Relaxed structures from a DFT study of a neutral Si atom on Ga's site in H-covered GaP(001)-2×2

They can include metastable forms and reference structures, such as a clean host or a free molecule. Learned potentials proposed many of the starting structures, and made any amorphous part.

A slab (Ga55H16P64Si, net moment 1 μB), relaxed in r2SCAN+rVV10 with the first 28 atoms held:
136
Lattice="10.8736 0 0 0 10.8736 0 0 0 32.5" pbc="T T F"
H 0.59 0.59 6
H 6.027 0.59 6
H 2.128 2.128 6
H 7.565 2.128 6
H 4.846 4.846 6
H 10.283 4.846 6
H 0.59 6.027 6
H 6.027 6.027 6
H 2.128 7.565 6
H 7.565 7.565 6
H 4.846 10.283 6
H 10.283 10.283 6
P 1.359 1.359 6.929
P 6.796 1.359 6.929
P 4.078 4.078 6.929
P 9.514 4.078 6.929
P 1.359 6.796 6.929
P 6.796 6.796 6.929
P 4.078 9.514 6.929
P 9.514 9.514 6.929
Ga 2.718 0 8.288
Ga 8.155 0 8.288
Ga 0 2.718 8.288
Ga 5.437 2.718 8.288
Ga 2.718 5.437 8.288
Ga 8.155 5.437 8.288
Ga 0 8.155 8.288
Ga 5.437 8.155 8.288
P 4.071 1.39 9.646
P 9.505 1.394 9.646
P 1.391 4.071 9.646
P 6.83 4.068 9.646
P 4.068 6.83 9.646
P 9.508 6.827 9.646
P 1.394 9.505 9.646
P 6.827 9.508 9.645
Ga 0.028 0.028 10.975
Ga 5.464 0.027 10.986
Ga 2.776 2.776 11.028
Ga 8.212 2.776 11.039
Ga 0.027 5.464 10.987
Ga 5.464 5.464 10.975
Ga 2.775 8.213 11.039
Ga 8.212 8.212 11.027
P 1.393 1.393 12.339
P 6.829 6.83 12.34
P 6.83 1.392 12.356
P 4.129 4.127 12.375
P 9.564 4.129 12.392
P 1.392 6.83 12.357
P 4.128 9.566 12.392
P 9.565 9.565 12.374
Ga 8.197 0.041 13.725
Ga 2.746 0.055 13.725
Ga 0.054 2.747 13.724
Ga 5.479 2.756 13.726
Ga 2.76 5.478 13.723
Ga 8.183 5.491 13.725
Ga 0.04 8.197 13.726
Ga 5.49 8.183 13.724
P 4.105 1.413 15.087
P 9.565 1.392 15.084
P 1.413 4.107 15.082
P 6.832 4.124 15.083
P 4.126 6.829 15.083
P 9.541 6.851 15.086
P 6.85 9.542 15.083
P 1.391 9.565 15.083
Ga 5.476 0.036 16.41
Ga 8.206 2.765 16.418
Ga 0.04 5.477 16.41
Ga 2.76 8.2 16.415
Ga 0.04 0.04 16.472
Ga 2.76 2.765 16.477
Ga 5.474 5.471 16.464
Ga 8.196 8.2 16.478
P 1.399 1.404 17.845
P 6.836 1.405 17.751
P 9.569 4.119 17.768
P 1.397 6.84 17.757
P 6.835 6.825 17.836
P 4.12 9.551 17.763
P 9.556 9.559 17.849
P 4.112 4.128 17.85
Ga 2.794 0.017 19.156
Ga 8.164 0.083 19.156
Ga 5.507 2.732 19.152
Ga 0.023 2.795 19.18
Ga 8.233 5.448 19.159
Ga 2.721 5.521 19.17
Ga 0.069 8.162 19.164
Ga 5.44 8.202 19.156
P 4.173 1.357 20.515
P 9.498 1.464 20.527
P 6.886 4.071 20.51
P 9.605 6.783 20.53
P 4.057 6.883 20.549
P 1.451 9.512 20.509
P 6.786 9.589 20.482
P 1.366 4.178 20.551
Ga 0.047 0.049 21.72
Ga 5.495 5.474 21.743
Ga 8.189 8.207 21.724
Ga 2.793 2.771 21.759
Ga 5.494 0.02 21.973
Ga 8.17 2.766 22.023
Ga 0.027 5.473 22.044
Ga 2.738 8.221 22.03
P 1.386 1.434 23.016
P 6.812 6.873 23.028
P 9.557 9.566 23.009
P 4.187 4.097 23.109
P 6.804 1.379 23.413
P 4.109 9.599 23.434
P 9.507 4.135 23.479
P 1.382 6.853 23.458
Ga 2.709 0.304 24.571
Ga 0.08 2.575 24.592
Ga 2.967 5.479 24.618
Ga 8.071 5.714 24.616
Ga 5.512 8.049 24.592
Ga 10.69 8.28 24.597
Ga 8.405 10.872 24.567
Si 5.335 2.912 24.683
P 2.004 3.543 25.701
P 6.05 4.853 25.734
P 7.457 8.96 25.701
P 0.781 10.224 25.705
P 10.064 0.903 26.004
P 3.637 2.025 25.96
P 9.012 7.379 26.022
P 4.532 6.503 26.061
H 1.701 3.85 27.049
H 6.351 4.422 27.047
H 7.123 9.307 27.031
H 1.104 9.891 27.041

A slab (Ga55H16P64Si), relaxed in r2SCAN+rVV10 with the first 28 atoms held:
136
Lattice="10.8736 0 0 0 10.8736 0 0 0 32.5" pbc="T T F"
H 0.59 0.59 6
H 6.027 0.59 6
H 2.128 2.128 6
H 7.565 2.128 6
H 4.846 4.846 6
H 10.283 4.846 6
H 0.59 6.027 6
H 6.027 6.027 6
H 2.128 7.565 6
H 7.565 7.565 6
H 4.846 10.283 6
H 10.283 10.283 6
P 1.359 1.359 6.929
P 6.796 1.359 6.929
P 4.078 4.078 6.929
P 9.514 4.078 6.929
P 1.359 6.796 6.929
P 6.796 6.796 6.929
P 4.078 9.514 6.929
P 9.514 9.514 6.929
Ga 2.718 0 8.288
Ga 8.155 0 8.288
Ga 0 2.718 8.288
Ga 5.437 2.718 8.288
Ga 2.718 5.437 8.288
Ga 8.155 5.437 8.288
Ga 0 8.155 8.288
Ga 5.437 8.155 8.288
P 4.071 1.39 9.646
P 9.505 1.394 9.646
P 1.39 4.071 9.645
P 6.83 4.069 9.646
P 4.069 6.83 9.647
P 9.508 6.827 9.646
P 1.394 9.505 9.646
P 6.827 9.508 9.645
Ga 0.028 0.027 10.976
Ga 5.465 0.027 10.986
Ga 2.774 2.775 11.027
Ga 8.212 2.776 11.038
Ga 0.028 5.464 10.986
Ga 5.465 5.464 10.978
Ga 2.776 8.212 11.038
Ga 8.213 8.213 11.027
P 1.393 1.393 12.34
P 6.832 6.832 12.341
P 6.829 1.393 12.356
P 4.126 4.126 12.375
P 9.565 4.128 12.39
P 1.393 6.829 12.356
P 4.129 9.565 12.39
P 9.565 9.565 12.375
Ga 8.197 0.043 13.724
Ga 2.747 0.052 13.724
Ga 0.051 2.746 13.724
Ga 5.475 2.755 13.725
Ga 2.756 5.476 13.725
Ga 8.187 5.493 13.725
Ga 0.042 8.196 13.724
Ga 5.492 8.187 13.725
P 4.106 1.407 15.088
P 9.562 1.393 15.085
P 1.407 4.105 15.086
P 6.828 4.128 15.075
P 4.127 6.828 15.078
P 9.549 6.85 15.088
P 6.85 9.548 15.086
P 1.393 9.562 15.082
Ga 5.477 0.038 16.423
Ga 8.193 2.767 16.41
Ga 0.04 5.475 16.423
Ga 2.764 8.196 16.41
Ga 0.041 0.038 16.468
Ga 2.755 2.756 16.47
Ga 5.477 5.475 16.461
Ga 8.204 8.206 16.47
P 1.398 1.397 17.841
P 6.834 1.417 17.76
P 4.118 4.118 17.834
P 9.539 4.123 17.765
P 1.417 6.834 17.76
P 6.839 6.838 17.829
P 4.122 9.54 17.765
P 9.559 9.559 17.846
Ga 2.796 0.007 19.152
Ga 8.166 0.085 19.15
Ga 5.484 2.729 19.162
Ga 0 2.789 19.15
Ga 2.736 5.49 19.161
Ga 8.226 5.474 19.162
Ga 0.078 8.159 19.152
Ga 5.468 8.219 19.161
P 4.169 1.34 20.514
P 9.492 1.464 20.508
P 6.846 4.111 20.534
P 1.337 4.171 20.492
P 9.617 6.788 20.514
P 1.467 9.489 20.492
P 6.785 9.62 20.492
P 4.115 6.841 20.551
Ga 0.05 0.032 21.698
Ga 2.736 2.756 21.688
Si 5.488 5.467 21.736
Ga 8.2 8.221 21.688
Ga 5.488 0.031 22.01
Ga 8.187 2.77 22.027
Ga 0.051 5.468 22.01
Ga 2.753 8.204 22.028
P 4.145 4.145 22.912
P 6.811 6.812 22.911
P 1.396 1.396 22.963
P 9.56 9.56 22.963
P 6.842 1.397 23.435
P 9.56 4.115 23.436
P 1.4 6.837 23.436
P 4.119 9.557 23.436
Ga 2.683 0.262 24.549
Ga 5.277 2.842 24.53
Ga 2.997 5.425 24.533
Ga 8.115 5.68 24.53
Ga 5.532 7.96 24.532
Ga 10.694 8.274 24.549
Ga 0.109 2.526 24.555
Ga 8.43 10.847 24.555
P 2.053 3.491 25.594
P 6.196 4.76 25.631
P 7.465 8.903 25.594
P 0.764 10.192 25.651
P 3.618 1.933 25.929
P 9.023 7.339 25.929
P 10.074 0.883 25.986
P 4.635 6.322 25.968
H 1.742 3.878 26.919
H 7.079 9.214 26.919
H 6.549 4.408 26.954
H 1.111 9.845 26.979

A slab (Ga55H16P64Si, net moment 1 μB), relaxed in r2SCAN+rVV10 with the first 28 atoms held:
136
Lattice="10.8736 0 0 0 10.8736 0 0 0 32.5" pbc="T T F"
H 0.59 0.59 6
H 6.027 0.59 6
H 2.128 2.128 6
H 7.565 2.128 6
H 4.846 4.846 6
H 10.283 4.846 6
H 0.59 6.027 6
H 6.027 6.027 6
H 2.128 7.565 6
H 7.565 7.565 6
H 4.846 10.283 6
H 10.283 10.283 6
P 1.359 1.359 6.929
P 6.796 1.359 6.929
P 4.078 4.078 6.929
P 9.514 4.078 6.929
P 1.359 6.796 6.929
P 6.796 6.796 6.929
P 4.078 9.514 6.929
P 9.514 9.514 6.929
Ga 2.718 0 8.288
Ga 8.155 0 8.288
Ga 0 2.718 8.288
Ga 5.437 2.718 8.288
Ga 2.718 5.437 8.288
Ga 8.155 5.437 8.288
Ga 0 8.155 8.288
Ga 5.437 8.155 8.288
P 4.072 1.39 9.646
P 9.505 1.394 9.647
P 1.39 4.071 9.646
P 6.831 4.068 9.645
P 4.068 6.83 9.646
P 9.508 6.826 9.646
P 1.394 9.504 9.646
P 6.827 9.508 9.646
Ga 0.027 0.026 10.974
Ga 5.464 0.026 10.987
Ga 2.775 2.773 11.027
Ga 8.213 2.779 11.038
Ga 0.028 5.463 10.987
Ga 5.464 5.463 10.975
Ga 2.775 8.212 11.039
Ga 8.212 8.211 11.027
P 1.393 1.39 12.339
P 6.83 6.827 12.34
P 6.829 1.397 12.354
P 4.128 4.125 12.373
P 9.567 4.128 12.396
P 1.393 6.828 12.358
P 4.127 9.563 12.393
P 9.564 9.563 12.374
Ga 8.196 0.045 13.718
Ga 2.743 0.05 13.728
Ga 0.056 2.742 13.727
Ga 5.474 2.756 13.726
Ga 2.76 5.474 13.724
Ga 8.183 5.491 13.728
Ga 0.039 8.193 13.725
Ga 5.49 8.179 13.724
P 4.1 1.41 15.089
P 9.567 1.385 15.085
P 1.42 4.098 15.086
P 6.827 4.122 15.084
P 4.127 6.823 15.084
P 9.54 6.852 15.09
P 6.848 9.549 15.073
P 1.389 9.558 15.087
Ga 5.466 0.027 16.407
Ga 8.196 2.753 16.41
Ga 0.04 5.467 16.402
Ga 2.759 8.19 16.415
Ga 0.04 0.033 16.478
Ga 2.761 2.755 16.492
Ga 5.476 5.47 16.471
Ga 8.195 8.218 16.471
P 6.834 1.385 17.749
P 9.555 4.111 17.751
P 1.398 6.822 17.752
P 6.829 6.854 17.826
P 4.11 9.547 17.766
P 1.395 1.387 17.862
P 4.134 4.108 17.865
P 9.556 9.561 17.867
Ga 8.237 5.475 19.121
Ga 8.135 0.065 19.175
Ga 5.519 2.695 19.172
Ga 10.866 2.784 19.168
Ga 2.726 5.5 19.16
Ga 0.076 8.146 19.162
Ga 5.433 8.216 19.167
Ga 2.791 10.869 19.182
P 4.194 1.314 20.547
P 1.353 4.14 20.509
P 6.945 4.061 20.487
P 9.606 6.77 20.519
P 4.065 6.864 20.529
P 1.435 9.487 20.531
P 6.778 9.586 20.532
P 9.456 1.469 20.566
Ga 2.749 2.721 21.722
Ga 5.482 5.429 21.719
Ga 8.186 8.169 21.737
Ga 10.868 10.862 21.764
Si 8.089 2.699 21.969
Ga 0.018 5.411 21.993
Ga 2.744 8.172 22.043
Ga 5.503 0.005 22.072
P 1.399 1.334 23.004
P 4.123 4.064 23.009
P 6.824 6.792 23.008
P 9.507 9.515 23.073
P 9.47 3.982 23.353
P 1.376 6.77 23.446
P 6.881 1.356 23.532
P 4.134 9.508 23.498
Ga 2.674 0.191 24.601
Ga 0.048 2.429 24.556
Ga 5.23 2.76 24.612
Ga 2.953 5.356 24.571
Ga 8.09 5.579 24.55
Ga 5.552 7.909 24.624
Ga 10.681 8.172 24.597
Ga 8.349 10.737 24.733
P 1.957 3.446 25.662
P 6.169 4.688 25.712
P 0.759 10.1 25.716
P 7.515 8.732 25.78
P 3.534 1.885 26.011
P 4.6 6.252 26.016
P 9.087 7.14 26.008
P 10.079 0.8 26.053
H 1.619 3.796 26.99
H 6.536 4.374 27.041
H 1.125 9.774 27.043
H 7.178 9.007 27.125

A slab (Ga55H16P64Si, net moment 1 μB), relaxed in r2SCAN+rVV10 with the first 28 atoms held:
136
Lattice="10.8736 0 0 0 10.8736 0 0 0 32.5" pbc="T T F"
H 0.59 0.59 6
H 6.027 0.59 6
H 2.128 2.128 6
H 7.565 2.128 6
H 4.846 4.846 6
H 10.283 4.846 6
H 0.59 6.027 6
H 6.027 6.027 6
H 2.128 7.565 6
H 7.565 7.565 6
H 4.846 10.283 6
H 10.283 10.283 6
P 1.359 1.359 6.929
P 6.796 1.359 6.929
P 4.078 4.078 6.929
P 9.514 4.078 6.929
P 1.359 6.796 6.929
P 6.796 6.796 6.929
P 4.078 9.514 6.929
P 9.514 9.514 6.929
Ga 2.718 0 8.288
Ga 8.155 0 8.288
Ga 0 2.718 8.288
Ga 5.437 2.718 8.288
Ga 2.718 5.437 8.288
Ga 8.155 5.437 8.288
Ga 0 8.155 8.288
Ga 5.437 8.155 8.288
P 4.071 1.39 9.646
P 9.505 1.394 9.646
P 1.39 4.071 9.646
P 6.831 4.069 9.645
P 4.068 6.831 9.646
P 9.508 6.827 9.646
P 1.394 9.504 9.646
P 6.827 9.508 9.646
Ga 0.027 0.027 10.974
Ga 5.464 0.027 10.987
Ga 2.775 2.775 11.027
Ga 8.215 2.779 11.038
Ga 0.027 5.464 10.987
Ga 5.464 5.463 10.975
Ga 2.775 8.212 11.039
Ga 8.211 8.212 11.027
P 1.392 1.391 12.34
P 6.829 6.829 12.34
P 6.831 1.396 12.353
P 4.127 4.127 12.374
P 9.566 4.129 12.396
P 1.393 6.829 12.357
P 4.127 9.564 12.393
P 9.564 9.564 12.374
Ga 8.195 0.044 13.72
Ga 2.744 0.052 13.726
Ga 0.055 2.744 13.728
Ga 5.478 2.758 13.722
Ga 2.759 5.476 13.724
Ga 8.182 5.493 13.728
Ga 0.038 8.195 13.725
Ga 5.489 8.181 13.725
P 4.107 1.411 15.082
P 9.564 1.389 15.085
P 1.419 4.101 15.087
P 6.826 4.126 15.084
P 4.125 6.825 15.086
P 9.538 6.855 15.089
P 6.848 9.547 15.077
P 1.388 9.561 15.085
Ga 5.466 0.029 16.408
Ga 8.194 2.757 16.411
Ga 0.036 5.47 16.403
Ga 2.756 8.193 16.415
Ga 0.039 0.036 16.474
Ga 2.771 2.758 16.482
Ga 5.475 5.474 16.473
Ga 8.193 8.214 16.477
P 6.829 1.391 17.749
P 1.407 1.39 17.844
P 9.552 4.114 17.754
P 1.393 6.828 17.753
P 6.828 6.851 17.836
P 4.11 9.548 17.766
P 4.131 4.114 17.865
P 9.553 9.566 17.865
Ga 0.013 2.787 19.148
Ga 8.232 5.466 19.137
Ga 2.789 0 19.176
Ga 8.136 0.074 19.173
Ga 5.51 2.696 19.174
Ga 2.721 5.508 19.16
Ga 0.069 8.151 19.161
Ga 5.432 8.22 19.172
P 4.178 1.323 20.548
P 9.476 1.484 20.537
P 6.93 4.053 20.507
P 1.348 4.151 20.508
P 9.596 6.778 20.521
P 4.058 6.869 20.534
P 1.432 9.494 20.524
P 6.767 9.604 20.533
Ga 10.872 0.007 21.747
Ga 2.739 2.734 21.728
Ga 5.464 5.429 21.734
Ga 8.171 8.181 21.73
Si 8.099 2.686 21.95
Ga 0.007 5.419 21.992
Ga 2.73 8.181 22.043
Ga 5.485 0.021 22.075
P 1.381 1.356 23.009
P 4.107 4.067 23.032
P 6.802 6.81 23.006
P 9.504 9.533 23.048
P 9.448 3.999 23.348
P 1.358 6.784 23.447
P 6.838 1.384 23.544
P 4.106 9.53 23.498
Ga 8.064 5.602 24.55
Ga 2.65 0.216 24.611
Ga 0.028 2.459 24.557
Ga 2.931 5.37 24.581
Ga 5.518 7.93 24.613
Ga 10.663 8.195 24.587
Ga 5.198 2.765 24.659
Ga 8.35 10.771 24.688
P 1.918 3.471 25.677
P 6.149 4.707 25.723
P 7.474 8.79 25.747
P 0.733 10.121 25.714
P 10.052 0.822 26.043
P 3.487 1.905 26.043
P 4.582 6.275 26.019
P 9.044 7.198 25.994
H 1.561 3.829 26.998
H 1.089 9.794 27.043
H 6.524 4.416 27.055
H 7.146 9.088 27.09

A slab (Ga55H16P64Si, net moment 1 μB), relaxed in r2SCAN+rVV10 with the first 28 atoms held:
136
Lattice="10.8736 0 0 0 10.8736 0 0 0 32.5" pbc="T T F"
H 0.59 0.59 6
H 6.027 0.59 6
H 2.128 2.128 6
H 7.565 2.128 6
H 4.846 4.846 6
H 10.283 4.846 6
H 0.59 6.027 6
H 6.027 6.027 6
H 2.128 7.565 6
H 7.565 7.565 6
H 4.846 10.283 6
H 10.283 10.283 6
P 1.359 1.359 6.929
P 6.796 1.359 6.929
P 4.078 4.078 6.929
P 9.514 4.078 6.929
P 1.359 6.796 6.929
P 6.796 6.796 6.929
P 4.078 9.514 6.929
P 9.514 9.514 6.929
Ga 2.718 0 8.288
Ga 8.155 0 8.288
Ga 0 2.718 8.288
Ga 5.437 2.718 8.288
Ga 2.718 5.437 8.288
Ga 8.155 5.437 8.288
Ga 0 8.155 8.288
Ga 5.437 8.155 8.288
P 4.07 1.389 9.647
P 9.505 1.394 9.645
P 1.39 4.071 9.645
P 6.832 4.069 9.647
P 4.068 6.831 9.645
P 9.508 6.826 9.647
P 1.395 9.504 9.647
P 6.827 9.508 9.645
Ga 0.026 0.028 10.973
Ga 5.463 0.024 10.987
Ga 2.771 2.774 11.026
Ga 8.216 2.777 11.04
Ga 0.029 5.463 10.988
Ga 5.466 5.468 10.973
Ga 2.777 8.212 11.04
Ga 8.211 8.213 11.026
P 1.387 1.394 12.342
P 6.828 6.835 12.341
P 6.83 1.392 12.352
P 4.127 4.128 12.365
P 9.571 4.126 12.397
P 1.395 6.827 12.357
P 4.13 9.56 12.397
P 9.563 9.566 12.37
Ga 8.195 0.042 13.719
Ga 2.741 0.051 13.717
Ga 0.055 2.743 13.739
Ga 5.476 2.76 13.711
Ga 2.764 5.473 13.72
Ga 8.186 5.496 13.716
Ga 0.039 8.197 13.715
Ga 5.493 8.182 13.739
P 4.103 1.417 15.07
P 9.549 1.387 15.093
P 1.432 4.101 15.089
P 6.825 4.128 15.067
P 4.13 6.81 15.091
P 9.542 6.854 15.074
P 1.388 9.563 15.072
P 6.854 9.556 15.092
Ga 5.456 0.045 16.398
Ga 8.189 2.782 16.404
Ga 0.044 5.478 16.385
Ga 2.756 8.194 16.392
Ga 0.037 0.03 16.461
Ga 2.768 2.742 16.479
Ga 5.497 5.467 16.471
Ga 8.205 8.202 16.468
P 9.562 4.122 17.729
P 1.404 6.829 17.724
P 4.116 9.55 17.729
P 1.392 1.395 17.828
P 6.805 1.43 17.777
P 6.838 6.842 17.828
P 9.557 9.555 17.839
P 4.156 4.086 17.885
Ga 2.792 0.004 19.117
Ga 8.167 0.077 19.145
Si 5.518 2.706 19.125
Ga 0.003 2.793 19.134
Ga 8.236 5.448 19.116
Ga 2.717 5.527 19.143
Ga 0.082 8.146 19.129
Ga 5.438 8.229 19.134
P 4.219 1.376 20.436
P 6.855 4.015 20.418
P 9.503 1.453 20.491
P 1.339 4.179 20.474
P 9.614 6.768 20.484
P 4.055 6.9 20.491
P 1.464 9.494 20.468
P 6.786 9.606 20.473
Ga 0.053 0.024 21.667
Ga 2.766 2.782 21.656
Ga 5.462 5.457 21.653
Ga 8.199 8.192 21.667
Ga 5.516 0.035 21.984
Ga 8.176 2.738 21.981
Ga 0.049 5.469 21.992
Ga 2.745 8.206 21.993
P 1.431 1.386 22.928
P 6.848 6.802 22.926
P 4.123 4.112 22.961
P 9.562 9.545 22.951
P 6.837 1.396 23.429
P 9.545 4.108 23.398
P 1.401 6.833 23.421
P 4.126 9.562 23.401
Ga 2.702 0.258 24.533
Ga 0.121 2.53 24.499
Ga 5.258 2.824 24.55
Ga 2.979 5.409 24.539
Ga 8.13 5.686 24.531
Ga 5.552 7.959 24.499
Ga 10.697 8.257 24.539
Ga 8.425 10.836 24.533
P 2.03 3.479 25.634
P 6.203 4.754 25.647
P 7.47 8.906 25.624
P 0.774 10.187 25.636
P 10.086 0.887 25.937
P 4.639 6.326 25.949
P 3.597 1.915 25.964
P 9.037 7.343 25.952
H 1.674 3.809 26.962
H 6.538 4.425 26.981
H 7.107 9.231 26.952
H 1.112 9.861 26.97

A slab (Ga55H16P64Si, net moment 1 μB), relaxed in r2SCAN+rVV10 with the first 28 atoms held:
136
Lattice="10.8736 0 0 0 10.8736 0 0 0 32.5" pbc="T T F"
H 0.59 0.59 6
H 6.027 0.59 6
H 2.128 2.128 6
H 7.565 2.128 6
H 4.846 4.846 6
H 10.283 4.846 6
H 0.59 6.027 6
H 6.027 6.027 6
H 2.128 7.565 6
H 7.565 7.565 6
H 4.846 10.283 6
H 10.283 10.283 6
P 1.359 1.359 6.929
P 6.796 1.359 6.929
P 4.078 4.078 6.929
P 9.514 4.078 6.929
P 1.359 6.796 6.929
P 6.796 6.796 6.929
P 4.078 9.514 6.929
P 9.514 9.514 6.929
Ga 2.718 0 8.288
Ga 8.155 0 8.288
Ga 0 2.718 8.288
Ga 5.437 2.718 8.288
Ga 2.718 5.437 8.288
Ga 8.155 5.437 8.288
Ga 0 8.155 8.288
Ga 5.437 8.155 8.288
P 4.074 1.386 9.649
P 9.502 1.396 9.644
P 1.386 4.074 9.649
P 6.831 4.067 9.641
P 4.067 6.831 9.641
P 9.513 6.825 9.649
P 1.396 9.502 9.644
P 6.825 9.512 9.649
Ga 0.027 0.027 10.964
Ga 5.465 0.027 11.002
Ga 2.772 2.772 11.018
Ga 8.21 2.779 11.036
Ga 0.028 5.464 11.002
Ga 5.464 5.464 10.961
Ga 2.778 8.21 11.036
Ga 8.216 8.216 11.018
P 1.391 1.391 12.325
P 6.828 6.828 12.323
P 6.83 1.41 12.367
P 4.129 4.129 12.358
P 9.548 4.128 12.402
P 1.41 6.83 12.367
P 4.128 9.547 12.402
P 9.567 9.567 12.361
Ga 8.204 0.044 13.707
Ga 2.739 0.051 13.707
Ga 0.051 2.738 13.707
Ga 5.455 2.769 13.72
Ga 2.769 5.455 13.721
Ga 8.174 5.513 13.72
Ga 0.043 8.203 13.707
Ga 5.513 8.173 13.721
P 4.098 1.41 15.06
P 9.564 1.391 15.064
P 1.409 4.099 15.057
P 6.794 4.161 15.114
P 4.163 6.792 15.117
P 9.545 6.858 15.06
P 6.857 9.547 15.057
P 1.392 9.563 15.061
Ga 0.041 0.037 16.447
Ga 5.476 0.038 16.371
Ga 2.754 2.758 16.438
Ga 8.205 2.755 16.389
Ga 0.039 5.475 16.371
Si 5.48 5.474 16.443
Ga 2.754 8.206 16.389
Ga 8.203 8.208 16.438
P 6.841 1.393 17.706
P 9.563 4.114 17.711
P 1.392 6.841 17.706
P 4.114 9.563 17.711
P 1.403 1.403 17.81
P 4.157 4.157 17.759
P 6.8 6.8 17.756
P 9.553 9.553 17.815
Ga 2.794 0.011 19.116
Ga 8.166 0.078 19.115
Ga 5.537 2.727 19.102
Ga 0.005 2.788 19.115
Ga 8.227 5.421 19.102
Ga 2.732 5.543 19.102
Ga 0.073 8.16 19.116
Ga 5.414 8.222 19.102
P 1.362 4.175 20.439
P 6.781 9.593 20.439
P 4.178 1.359 20.455
P 9.498 1.458 20.474
P 6.892 4.063 20.464
P 9.597 6.778 20.455
P 4.06 6.896 20.48
P 1.455 9.501 20.459
Ga 0.045 0.037 21.663
Ga 2.759 2.767 21.657
Ga 5.482 5.473 21.667
Ga 8.189 8.198 21.657
Ga 5.488 0.03 21.959
Ga 8.19 2.766 21.983
Ga 0.051 5.467 21.959
Ga 2.744 8.212 21.984
P 1.403 1.403 22.944
P 9.553 9.553 22.945
P 4.118 4.118 22.951
P 6.838 6.838 22.95
P 6.835 1.395 23.404
P 9.561 4.121 23.404
P 1.395 6.835 23.404
P 4.121 9.561 23.405
Ga 2.693 0.263 24.527
Ga 0.11 2.541 24.527
Ga 5.259 2.823 24.53
Ga 2.975 5.411 24.529
Ga 8.132 5.697 24.529
Ga 5.544 7.98 24.529
Ga 10.693 8.262 24.527
Ga 8.414 10.845 24.527
P 2.033 3.486 25.644
P 6.204 4.752 25.641
P 7.47 8.922 25.644
P 0.766 10.189 25.638
P 10.072 0.883 25.948
P 3.601 1.917 25.954
P 4.634 6.321 25.951
P 9.038 7.354 25.954
H 1.696 3.822 26.976
H 6.538 4.418 26.974
H 7.134 9.259 26.976
H 1.103 9.853 26.97

A slab (Ga55H16P64Si, net moment 1 μB), relaxed in r2SCAN+rVV10 with the first 28 atoms held:
136
Lattice="10.8736 0 0 0 10.8736 0 0 0 32.5" pbc="T T F"
H 0.59 0.59 6
H 6.027 0.59 6
H 2.128 2.128 6
H 7.565 2.128 6
H 4.846 4.846 6
H 10.283 4.846 6
H 0.59 6.027 6
H 6.027 6.027 6
H 2.128 7.565 6
H 7.565 7.565 6
H 4.846 10.283 6
H 10.283 10.283 6
P 1.359 1.359 6.929
P 6.796 1.359 6.929
P 4.078 4.078 6.929
P 9.514 4.078 6.929
P 1.359 6.796 6.929
P 6.796 6.796 6.929
P 4.078 9.514 6.929
P 9.514 9.514 6.929
Ga 2.718 0 8.288
Ga 8.155 0 8.288
Ga 0 2.718 8.288
Ga 5.437 2.718 8.288
Ga 2.718 5.437 8.288
Ga 8.155 5.437 8.288
Ga 0 8.155 8.288
Ga 5.437 8.155 8.288
P 4.067 1.392 9.649
P 9.504 1.394 9.641
P 1.395 4.069 9.649
P 6.831 4.067 9.641
P 4.069 6.829 9.644
P 9.506 6.832 9.649
P 1.392 9.506 9.644
P 6.829 9.504 9.648
Ga 0.025 0.029 10.969
Ga 5.46 0.023 10.978
Ga 2.776 2.776 11.041
Ga 8.212 2.776 11.028
Ga 0.031 5.468 10.978
Ga 5.467 5.461 10.969
Ga 2.775 8.212 11.031
Ga 8.212 8.213 11.041
P 1.377 1.393 12.345
P 6.83 1.393 12.343
P 1.395 6.831 12.347
P 6.83 6.813 12.345
P 4.145 4.128 12.38
P 9.564 4.127 12.378
P 4.126 9.563 12.382
P 9.565 9.581 12.38
Ga 2.742 0.049 13.708
Ga 8.176 0.048 13.719
Ga 5.484 2.739 13.719
Ga 0.046 2.766 13.719
Ga 2.764 5.482 13.708
Ga 8.203 5.483 13.719
Ga 0.045 8.2 13.708
Ga 5.485 8.178 13.708
P 4.096 1.412 15.059
P 9.529 1.425 15.113
P 1.421 4.106 15.058
P 6.862 4.092 15.111
P 4.131 6.824 15.062
P 9.543 6.858 15.06
P 6.849 9.533 15.057
P 1.387 9.568 15.06
Ga 5.472 0.033 16.356
Si 8.198 2.763 16.376
Ga 0.044 5.48 16.357
Ga 2.761 8.199 16.375
Ga 0.047 0.031 16.456
Ga 2.761 2.762 16.45
Ga 5.47 5.482 16.456
Ga 8.197 8.199 16.45
P 6.874 1.436 17.652
P 9.52 4.083 17.66
P 1.397 6.833 17.7
P 4.123 9.559 17.705
P 1.405 1.396 17.81
P 4.114 4.123 17.815
P 6.833 6.841 17.81
P 9.56 9.551 17.814
Ga 2.803 0.001 19.111
Ga 8.184 0.093 19.1
Ga 5.523 2.74 19.1
Ga 10.865 2.77 19.101
Ga 8.214 5.434 19.101
Ga 2.721 5.526 19.111
Ga 0.083 8.151 19.111
Ga 5.432 8.233 19.111
P 4.194 1.342 20.45
P 1.327 4.175 20.435
P 6.781 9.629 20.435
P 9.495 1.46 20.477
P 6.895 4.061 20.462
P 9.614 6.762 20.45
P 4.057 6.899 20.47
P 1.46 9.496 20.455
Ga 2.755 2.764 21.627
Ga 8.192 8.201 21.627
Ga 0.05 0.032 21.656
Ga 5.478 5.477 21.656
Ga 5.492 0.035 21.968
Ga 8.186 2.77 21.983
Ga 0.047 5.463 21.968
Ga 2.75 8.207 21.977
P 1.409 1.402 22.932
P 4.11 4.117 22.932
P 6.839 6.845 22.932
P 9.553 9.547 22.933
P 6.836 1.399 23.408
P 9.556 4.12 23.408
P 1.396 6.834 23.401
P 4.122 9.559 23.401
Ga 2.696 0.263 24.519
Ga 0.114 2.539 24.517
Ga 5.253 2.827 24.518
Ga 2.975 5.41 24.518
Ga 8.128 5.703 24.517
Ga 5.546 7.98 24.518
Ga 10.693 8.259 24.519
Ga 8.417 10.842 24.517
P 2.034 3.485 25.636
P 6.2 4.756 25.626
P 7.471 8.922 25.636
P 0.77 10.186 25.628
P 10.076 0.879 25.937
P 3.602 1.918 25.947
P 4.633 6.323 25.939
P 9.038 7.353 25.947
H 1.696 3.82 26.968
H 6.537 4.419 26.958
H 7.136 9.259 26.968
H 1.105 9.851 26.96
